Relaxed surfaces of MnVO4 (Imma)

Miller indices refer to the conventional cell with roughly a = 5.9 Å, b = 6.3 Å, c = 7.2 Å. A slab's termination, or an adsorbate's site, needn't be the most stable one. Unless it was free, the lattice is the bulk crystal's, which may come from another functional.

A (001) slab with H added as an adsorbate (1 H, 12 Mn, 48 O and 12 V atoms, net moment 1 μB), relaxed in r2SCAN+U with the first 24 atoms held:
73
Lattice="5.7843 0 0 0 12.4015 0 0 0 24.1873" pbc="T T F"
O 4.467 1.55 5.878
O 4.467 7.751 5.878
O 1.416 1.55 6.172
O 1.416 7.751 6.172
V 5.672 1.55 6.944
V 5.672 7.751 6.944
O 2.865 3.427 7.232
O 2.865 5.875 7.234
O 2.865 9.628 7.233
O 2.865 12.076 7.234
O 5.754 3.429 7.319
O 5.754 5.872 7.318
O 5.754 9.631 7.319
O 5.754 12.073 7.32
Mn 1.417 4.651 7.39
Mn 4.314 4.651 7.422
Mn 1.417 10.852 7.391
Mn 4.314 10.852 7.423
V 2.774 1.551 7.585
V 2.774 7.751 7.584
O 4.288 1.551 8.465
O 4.288 7.752 8.465
O 1.607 1.551 8.731
O 1.607 7.752 8.731
O 1.55 4.657 9.556
O 4.277 4.674 9.61
O 1.549 10.872 9.556
O 4.273 10.862 9.596
V 2.876 4.66 10.583
V 2.882 10.857 10.578
Mn 4.357 1.557 10.717
O 0.015 2.815 10.749
Mn 4.361 7.756 10.73
O 0.012 0.303 10.784
O 0.038 6.494 10.795
O 0.037 9.021 10.761
O 2.926 0.304 10.946
Mn 1.469 1.56 10.923
O 2.927 2.814 10.919
Mn 1.471 7.761 10.949
O 2.906 9.018 10.923
O 2.906 6.495 10.957
V 5.77 4.651 11.105
V 5.771 10.855 11.109
O 1.383 4.626 12.119
O 1.378 10.866 12.111
O 4.463 4.635 12.179
O 4.443 10.851 12.154
O 4.5 1.623 12.981
O 4.505 7.803 12.955
O 1.387 1.636 13.301
O 1.407 7.828 13.262
V 5.636 1.456 14.129
V 5.651 7.796 14.115
Mn 1.459 4.73 14.206
Mn 1.424 10.865 14.224
Mn 4.281 4.733 14.251
O 2.84 5.955 14.328
Mn 4.285 10.866 14.28
O 2.847 3.478 14.449
O 0.007 5.914 14.424
O 2.858 9.667 14.423
O 2.854 12.125 14.377
O 5.741 12.085 14.436
O 5.742 9.666 14.491
O 0.02 3.442 14.739
V 2.752 1.595 14.781
V 2.757 7.802 14.77
O 4.329 1.586 15.538
O 4.313 7.761 15.519
H 0.038 3.289 15.697
O 1.582 1.567 15.893
O 1.583 7.778 15.865

A (001) slab with H added as an adsorbate (1 H, 12 Mn, 48 O and 12 V atoms, net moment 1 μB), relaxed in r2SCAN+U with the first 24 atoms held:
73
Lattice="5.7843 0 0 0 12.4015 0 0 0 24.1873" pbc="T T F"
O 4.467 1.55 5.878
O 4.467 7.751 5.878
O 1.416 1.55 6.172
O 1.416 7.751 6.172
V 5.672 1.55 6.944
V 5.672 7.751 6.944
O 2.865 3.427 7.232
O 2.865 5.875 7.234
O 2.865 9.628 7.233
O 2.865 12.076 7.234
O 5.754 3.429 7.319
O 5.754 5.872 7.318
O 5.754 9.631 7.319
O 5.754 12.073 7.32
Mn 1.417 4.651 7.39
Mn 4.314 4.651 7.422
Mn 1.417 10.852 7.391
Mn 4.314 10.852 7.423
V 2.774 1.551 7.585
V 2.774 7.751 7.584
O 4.288 1.551 8.465
O 4.288 7.752 8.465
O 1.607 1.551 8.731
O 1.607 7.752 8.731
O 1.559 4.661 9.536
O 4.28 4.663 9.629
O 1.551 10.869 9.564
O 4.269 10.863 9.589
V 2.858 4.66 10.578
V 2.893 10.856 10.577
Mn 4.347 1.557 10.746
O 0.008 0.309 10.789
O 0.002 2.81 10.757
O 0.018 6.495 10.801
Mn 4.363 7.757 10.772
O 0.026 9.014 10.771
O 2.913 0.308 10.946
Mn 1.457 1.558 10.888
O 2.91 2.809 10.921
O 2.922 9.015 10.926
O 2.922 6.495 10.954
Mn 1.471 7.756 10.982
V 5.742 4.65 11.128
V 0.005 10.852 11.125
O 1.391 4.634 12.086
O 1.383 10.863 12.115
O 4.449 10.86 12.141
O 4.474 4.62 12.215
O 1.277 1.655 13.047
O 4.532 7.803 12.979
O 1.432 7.772 13.229
O 4.399 1.632 13.385
V 5.703 7.761 14.129
V 0.12 1.455 14.197
Mn 1.497 4.707 14.155
Mn 1.491 10.856 14.274
Mn 4.35 10.855 14.287
Mn 4.324 4.709 14.373
O 2.973 5.957 14.363
O 2.911 9.655 14.359
O 2.923 12.107 14.393
O 5.739 5.922 14.476
O 0.033 9.659 14.469
O 0.036 12.072 14.459
O 2.959 3.429 14.554
V 2.834 7.781 14.76
V 3.014 1.585 14.877
O 5.74 3.405 14.856
O 1.442 1.538 15.621
O 4.349 7.834 15.555
H 0.04 3.267 15.813
O 1.614 7.774 15.818
O 4.189 1.494 15.978

A (001) slab with H added as an adsorbate (1 H, 12 Mn, 48 O and 12 V atoms, net moment 1 μB), relaxed in r2SCAN+U with the first 24 atoms held:
73
Lattice="5.7843 0 0 0 12.4015 0 0 0 24.1873" pbc="T T F"
O 4.467 1.55 5.878
O 4.467 7.751 5.878
O 1.416 1.55 6.172
O 1.416 7.751 6.172
V 5.672 1.55 6.944
V 5.672 7.751 6.944
O 2.865 3.427 7.232
O 2.865 5.875 7.234
O 2.865 9.628 7.233
O 2.865 12.076 7.234
O 5.754 3.429 7.319
O 5.754 5.872 7.318
O 5.754 9.631 7.319
O 5.754 12.073 7.32
Mn 1.417 4.651 7.39
Mn 4.314 4.651 7.422
Mn 1.417 10.852 7.391
Mn 4.314 10.852 7.423
V 2.774 1.551 7.585
V 2.774 7.751 7.584
O 4.288 1.551 8.465
O 4.288 7.752 8.465
O 1.607 1.551 8.731
O 1.607 7.752 8.731
O 1.548 4.67 9.553
O 4.278 4.656 9.617
O 1.549 10.877 9.552
O 4.274 10.889 9.594
V 2.868 4.664 10.583
V 2.882 10.862 10.576
Mn 4.36 1.561 10.735
Mn 4.357 7.76 10.735
O 0.012 9.022 10.74
O 0.036 0.31 10.809
O 0.035 2.817 10.762
O 0.008 6.493 10.798
Mn 1.472 1.563 10.908
O 2.904 2.816 10.922
O 2.927 6.499 10.945
Mn 1.467 7.761 10.944
O 2.926 9.021 10.899
O 2.907 0.308 10.965
V 5.755 4.655 11.117
V 5.773 10.853 11.106
O 1.388 4.634 12.114
O 1.383 10.839 12.1
O 4.445 10.853 12.145
O 4.449 4.619 12.19
O 4.496 1.688 12.989
O 4.496 7.839 12.966
O 1.39 7.813 13.196
O 1.505 1.727 13.45
V 5.679 7.82 14.096
V 5.577 1.626 14.198
Mn 1.398 4.728 14.188
Mn 1.42 10.86 14.223
Mn 4.343 4.748 14.3
O 2.887 5.929 14.261
Mn 4.337 10.869 14.279
O 5.745 5.961 14.439
O 2.868 9.655 14.366
O 2.865 12.066 14.42
O 5.783 12.12 14.356
O 5.774 9.662 14.513
O 5.74 3.51 14.558
V 2.796 7.794 14.72
V 2.687 1.428 14.84
O 2.868 3.537 14.935
O 4.345 1.53 15.54
O 4.3 7.776 15.525
O 1.575 7.748 15.777
H 2.872 3.608 15.902
O 1.622 1.446 16.032

A (001) slab with H added as an adsorbate (1 H, 12 Mn, 48 O and 12 V atoms, net moment 1 μB), relaxed in r2SCAN+U with the first 24 atoms held:
73
Lattice="5.7843 0 0 0 12.4015 0 0 0 24.1873" pbc="T T F"
O 4.467 1.55 5.878
O 4.467 7.751 5.878
O 1.416 1.55 6.172
O 1.416 7.751 6.172
V 5.672 1.55 6.944
V 5.672 7.751 6.944
O 2.865 3.427 7.232
O 2.865 5.875 7.234
O 2.865 9.628 7.233
O 2.865 12.076 7.234
O 5.754 3.429 7.319
O 5.754 5.872 7.318
O 5.754 9.631 7.319
O 5.754 12.073 7.32
Mn 1.417 4.651 7.39
Mn 4.314 4.651 7.422
Mn 1.417 10.852 7.391
Mn 4.314 10.852 7.423
V 2.774 1.551 7.585
V 2.774 7.751 7.584
O 4.288 1.551 8.465
O 4.288 7.752 8.465
O 1.607 1.551 8.731
O 1.607 7.752 8.731
O 1.557 4.662 9.535
O 4.281 4.658 9.63
O 1.552 10.875 9.558
O 4.27 10.877 9.593
V 2.857 4.663 10.575
V 2.887 10.856 10.575
O 0.026 0.314 10.813
Mn 4.358 1.558 10.776
O 0.024 2.808 10.772
O 0.011 6.495 10.805
Mn 4.356 7.757 10.779
O 0.019 9.012 10.757
Mn 1.469 1.56 10.911
O 2.907 2.81 10.922
O 2.913 6.498 10.944
O 2.913 9.013 10.908
O 2.91 0.308 10.962
Mn 1.463 7.757 10.97
V 5.736 4.653 11.136
V 5.78 10.85 11.125
O 1.392 4.63 12.082
O 1.381 10.844 12.101
O 4.444 10.85 12.138
O 4.458 4.617 12.211
O 4.493 1.678 13.006
O 4.499 7.815 12.983
O 1.384 7.778 13.175
O 1.51 1.724 13.519
Mn 1.414 4.69 14.145
V 5.694 7.773 14.118
V 5.559 1.635 14.237
O 2.943 5.937 14.291
O 2.879 9.646 14.327
Mn 1.425 10.846 14.254
Mn 4.345 10.854 14.308
Mn 4.336 4.731 14.404
O 0.005 12.1 14.376
O 2.872 12.051 14.437
O 5.708 5.966 14.501
O 5.778 9.649 14.5
O 5.698 3.445 14.615
V 2.819 7.776 14.724
V 2.681 1.407 14.909
O 2.902 3.496 15.055
O 4.351 1.449 15.581
O 4.289 7.821 15.56
O 1.561 7.76 15.751
H 2.875 3.588 16.017
O 1.635 1.382 16.113

A (001) slab with H added as an adsorbate (1 H, 12 Mn, 48 O and 12 V atoms, net moment 1 μB), relaxed in r2SCAN+U with the first 24 atoms held:
73
Lattice="5.7843 0 0 0 12.4015 0 0 0 24.1873" pbc="T T F"
O 4.467 1.55 5.878
O 4.467 7.751 5.878
O 1.416 1.55 6.172
O 1.416 7.751 6.172
V 5.672 1.55 6.944
V 5.672 7.751 6.944
O 2.865 3.427 7.232
O 2.865 5.875 7.234
O 2.865 9.628 7.233
O 2.865 12.076 7.234
O 5.754 3.429 7.319
O 5.754 5.872 7.318
O 5.754 9.631 7.319
O 5.754 12.073 7.32
Mn 1.417 4.651 7.39
Mn 4.314 4.651 7.422
Mn 1.417 10.852 7.391
Mn 4.314 10.852 7.423
V 2.774 1.551 7.585
V 2.774 7.751 7.584
O 4.288 1.551 8.465
O 4.288 7.752 8.465
O 1.607 1.551 8.731
O 1.607 7.752 8.731
O 1.554 4.645 9.567
O 4.268 4.653 9.589
O 1.551 10.862 9.573
O 4.266 10.852 9.583
V 2.897 4.653 10.576
V 2.902 10.851 10.575
O 0.01 0.302 10.787
Mn 4.355 1.552 10.791
O 0.011 2.802 10.781
O 0.028 6.497 10.78
Mn 4.366 7.752 10.767
O 0.03 9.007 10.776
O 2.919 0.3 10.938
Mn 1.463 1.551 10.895
O 2.917 2.803 10.933
O 2.922 6.498 10.932
O 2.922 9.006 10.927
Mn 1.474 7.752 10.955
V 0.006 4.652 11.138
V 0.013 10.85 11.137
O 1.38 4.646 12.122
O 4.449 4.645 12.146
O 1.378 10.854 12.127
O 4.444 10.854 12.136
O 4.511 7.763 12.985
O 1.345 1.552 13.079
O 4.403 1.58 13.232
O 1.407 7.755 13.202
V 5.708 7.759 14.112
V 0.085 1.53 14.151
Mn 1.452 4.667 14.293
Mn 4.34 4.661 14.315
O 2.895 5.89 14.344
Mn 1.452 10.842 14.312
Mn 4.327 10.846 14.293
O 2.882 9.616 14.355
O 0.015 3.436 14.522
O 2.893 3.462 14.465
O 5.783 5.889 14.467
O 0.003 9.622 14.481
O 0.009 12.077 14.463
O 2.881 12.053 14.473
V 3.101 1.553 14.693
V 2.823 7.751 14.745
O 4.323 7.752 15.546
O 1.391 1.523 15.695
O 4.301 1.542 15.782
O 1.589 7.745 15.79
H 1.218 2.247 16.304

A (001) slab with H added as an adsorbate (1 H, 12 Mn, 48 O and 12 V atoms, net moment 1 μB), relaxed in r2SCAN+U with the first 24 atoms held:
73
Lattice="5.7843 0 0 0 12.4015 0 0 0 24.1873" pbc="T T F"
O 4.467 1.55 5.878
O 4.467 7.751 5.878
O 1.416 1.55 6.172
O 1.416 7.751 6.172
V 5.672 1.55 6.944
V 5.672 7.751 6.944
O 2.865 3.427 7.232
O 2.865 5.875 7.234
O 2.865 9.628 7.233
O 2.865 12.076 7.234
O 5.754 3.429 7.319
O 5.754 5.872 7.318
O 5.754 9.631 7.319
O 5.754 12.073 7.32
Mn 1.417 4.651 7.39
Mn 4.314 4.651 7.422
Mn 1.417 10.852 7.391
Mn 4.314 10.852 7.423
V 2.774 1.551 7.585
V 2.774 7.751 7.584
O 4.288 1.551 8.465
O 4.288 7.752 8.465
O 1.607 1.551 8.731
O 1.607 7.752 8.731
O 1.552 4.647 9.561
O 4.269 4.647 9.589
O 1.55 10.852 9.567
O 4.266 10.851 9.587
V 2.892 4.653 10.573
V 2.895 10.849 10.574
O 0.017 0.299 10.778
Mn 4.356 1.55 10.771
O 0.018 2.799 10.784
O 0.023 6.499 10.773
Mn 4.362 7.751 10.771
O 0.024 9.006 10.778
O 2.914 0.298 10.929
Mn 1.465 1.549 10.922
O 2.913 2.803 10.933
O 2.918 6.496 10.925
Mn 1.469 7.751 10.948
O 2.917 9.005 10.931
V 5.784 4.652 11.127
V 0.004 10.851 11.133
O 1.379 4.649 12.11
O 4.446 4.652 12.14
O 1.375 10.859 12.121
O 4.445 10.856 12.14
O 4.444 1.552 13.047
O 4.501 7.746 12.995
O 1.379 1.526 13.206
O 1.392 7.743 13.191
V 5.68 1.572 14.128
V 5.707 7.745 14.115
Mn 1.451 4.658 14.266
Mn 4.326 4.662 14.314
O 2.889 5.887 14.348
O 2.876 9.615 14.342
Mn 1.438 10.843 14.289
Mn 4.326 10.838 14.301
O 5.772 3.426 14.443
O 2.885 12.043 14.443
O 2.897 3.449 14.451
O 5.776 5.881 14.482
O 5.778 9.616 14.469
O 5.765 12.071 14.505
V 2.673 1.549 14.68
V 2.82 7.752 14.741
O 4.308 7.757 15.555
O 4.391 1.577 15.67
O 1.484 1.558 15.776
O 1.572 7.752 15.773
H 4.581 0.867 16.292

A (001) slab with H added as an adsorbate (1 H, 12 Mn, 48 O and 12 V atoms, net moment 1 μB), relaxed in r2SCAN+U with the first 24 atoms held:
73
Lattice="5.7843 0 0 0 12.4015 0 0 0 24.1873" pbc="T T F"
O 4.467 1.55 5.878
O 4.467 7.751 5.878
O 1.416 1.55 6.172
O 1.416 7.751 6.172
V 5.672 1.55 6.944
V 5.672 7.751 6.944
O 2.865 3.427 7.232
O 2.865 5.875 7.234
O 2.865 9.628 7.233
O 2.865 12.076 7.234
O 5.754 3.429 7.319
O 5.754 5.872 7.318
O 5.754 9.631 7.319
O 5.754 12.073 7.32
Mn 1.417 4.651 7.39
Mn 4.314 4.651 7.422
Mn 1.417 10.852 7.391
Mn 4.314 10.852 7.423
V 2.774 1.551 7.585
V 2.774 7.751 7.584
O 4.288 1.551 8.465
O 4.288 7.752 8.465
O 1.607 1.551 8.731
O 1.607 7.752 8.731
O 1.554 4.636 9.559
O 4.27 4.637 9.588
O 1.552 10.843 9.57
O 4.267 10.841 9.591
V 2.892 4.646 10.572
V 2.896 10.844 10.576
O 0.018 0.293 10.771
Mn 4.357 1.545 10.772
O 0.018 2.794 10.797
O 0.025 6.494 10.761
Mn 4.363 7.747 10.768
O 0.026 9.002 10.792
O 2.915 0.292 10.923
Mn 1.466 1.543 10.923
O 2.914 2.796 10.942
O 2.918 6.493 10.914
O 2.919 9 10.942
Mn 1.471 7.746 10.951
V -0.001 4.651 11.128
V 0.005 10.849 11.14
O 1.38 4.657 12.106
O 4.446 4.659 12.136
O 1.376 10.863 12.128
O 4.446 10.86 12.148
O 4.504 7.705 12.99
O 4.443 1.49 13.056
O 1.379 1.464 13.203
O 1.397 7.709 13.202
V 5.686 1.527 14.128
V 5.702 7.715 14.117
O 2.885 3.416 14.346
Mn 1.448 4.632 14.268
Mn 4.325 4.628 14.314
O 2.882 9.585 14.32
Mn 1.441 10.821 14.296
Mn 4.324 10.808 14.312
O 5.777 3.399 14.399
O 2.879 5.853 14.388
O 5.782 5.852 14.498
O 5.772 9.589 14.454
O 2.895 12.013 14.545
O 5.758 12.048 14.545
V 2.679 1.519 14.684
V 2.814 7.727 14.747
O 4.31 7.734 15.551
O 4.388 1.597 15.676
O 1.479 1.566 15.768
O 1.575 7.748 15.787
H 4.563 0.888 16.304

A (001) slab with H added as an adsorbate (1 H, 12 Mn, 48 O and 12 V atoms, net moment 1 μB), relaxed in r2SCAN+U with the first 24 atoms held:
73
Lattice="5.7843 0 0 0 12.4015 0 0 0 24.1873" pbc="T T F"
O 4.467 1.55 5.878
O 4.467 7.751 5.878
O 1.416 1.55 6.172
O 1.416 7.751 6.172
V 5.672 1.55 6.944
V 5.672 7.751 6.944
O 2.865 3.427 7.232
O 2.865 5.875 7.234
O 2.865 9.628 7.233
O 2.865 12.076 7.234
O 5.754 3.429 7.319
O 5.754 5.872 7.318
O 5.754 9.631 7.319
O 5.754 12.073 7.32
Mn 1.417 4.651 7.39
Mn 4.314 4.651 7.422
Mn 1.417 10.852 7.391
Mn 4.314 10.852 7.423
V 2.774 1.551 7.585
V 2.774 7.751 7.584
O 4.288 1.551 8.465
O 4.288 7.752 8.465
O 1.607 1.551 8.731
O 1.607 7.752 8.731
O 1.553 4.655 9.57
O 4.268 4.664 9.591
O 1.551 10.871 9.568
O 4.267 10.861 9.582
V 2.897 4.659 10.577
V 2.901 10.857 10.573
O 0.011 0.308 10.798
Mn 4.355 1.557 10.795
O 0.011 2.809 10.773
O 0.031 6.501 10.791
Mn 4.367 7.756 10.759
O 0.032 9.009 10.761
O 2.919 0.305 10.944
Mn 1.464 1.557 10.896
O 2.917 2.808 10.924
O 2.922 6.503 10.941
O 2.922 9.01 10.915
Mn 1.475 7.757 10.96
V 0.007 4.655 11.143
V 0.011 10.85 11.131
O 1.38 4.641 12.128
O 1.379 10.847 12.118
O 4.445 10.844 12.13
O 4.449 4.642 12.152
O 4.519 7.798 12.973
O 1.346 1.612 13.071
O 4.401 1.634 13.221
O 1.416 7.799 13.227
V 0.081 1.576 14.141
V 5.693 7.789 14.117
Mn 1.453 4.693 14.303
Mn 4.337 4.684 14.316
O 2.887 5.917 14.329
Mn 1.451 10.876 14.302
Mn 4.328 10.871 14.292
O 2.888 9.651 14.404
O 2.894 12.088 14.35
O 5.783 12.104 14.407
O 0.008 5.914 14.452
O 5.778 9.652 14.497
O 0.02 3.455 14.554
O 2.882 3.49 14.553
V 3.097 1.583 14.686
V 2.809 7.775 14.756
O 4.332 7.761 15.536
O 1.393 1.5 15.685
O 4.299 1.536 15.772
O 1.601 7.76 15.821
H 1.224 2.206 16.317

A (001) slab (12 Mn, 48 O and 12 V atoms), relaxed in r2SCAN+U with the first 24 atoms held:
72
Lattice="5.7843 0 0 0 12.4015 0 0 0 24.1873" pbc="T T F"
O 4.467 1.55 5.878
O 4.467 7.751 5.878
O 1.416 1.55 6.172
O 1.416 7.751 6.172
V 5.672 1.55 6.944
V 5.672 7.751 6.944
O 2.865 3.427 7.232
O 2.865 5.875 7.234
O 2.865 9.628 7.233
O 2.865 12.076 7.234
O 5.754 3.429 7.319
O 5.754 5.872 7.318
O 5.754 9.631 7.319
O 5.754 12.073 7.32
Mn 1.417 4.651 7.39
Mn 4.314 4.651 7.422
Mn 1.417 10.852 7.391
Mn 4.314 10.852 7.423
V 2.774 1.551 7.585
V 2.774 7.751 7.584
O 4.288 1.551 8.465
O 4.288 7.752 8.465
O 1.607 1.551 8.731
O 1.607 7.752 8.731
O 1.554 4.651 9.563
O 4.269 4.65 9.588
O 1.554 10.85 9.563
O 4.269 10.851 9.589
V 2.894 4.651 10.572
V 2.894 10.851 10.573
O 0.026 0.297 10.775
Mn 4.363 1.55 10.753
O 0.026 2.803 10.776
O 0.025 6.498 10.775
Mn 4.362 7.751 10.757
O 0.025 9.004 10.777
O 2.918 0.297 10.929
O 2.918 2.804 10.93
O 2.918 6.498 10.929
O 2.918 9.004 10.931
Mn 1.471 1.55 10.952
Mn 1.47 7.751 10.951
V 0.002 4.652 11.132
V 0.002 10.851 11.133
O 1.377 4.651 12.116
O 4.446 4.651 12.142
O 1.377 10.852 12.117
O 4.446 10.853 12.143
O 4.501 1.547 12.972
O 4.495 7.748 12.978
O 1.399 1.547 13.247
O 1.394 7.748 13.231
V 5.663 1.547 14.122
V 5.671 7.748 14.118
Mn 1.423 4.649 14.282
Mn 4.31 4.648 14.314
Mn 1.422 10.848 14.282
Mn 4.31 10.849 14.315
O 2.862 3.427 14.392
O 2.863 5.87 14.38
O 2.863 9.627 14.38
O 2.862 12.069 14.394
O 5.758 3.424 14.47
O 5.757 5.873 14.47
O 5.757 9.624 14.468
O 5.758 12.072 14.473
V 2.777 1.547 14.764
V 2.784 7.749 14.756
O 4.312 1.548 15.53
O 4.306 7.748 15.535
O 1.578 1.549 15.834
O 1.57 7.749 15.815
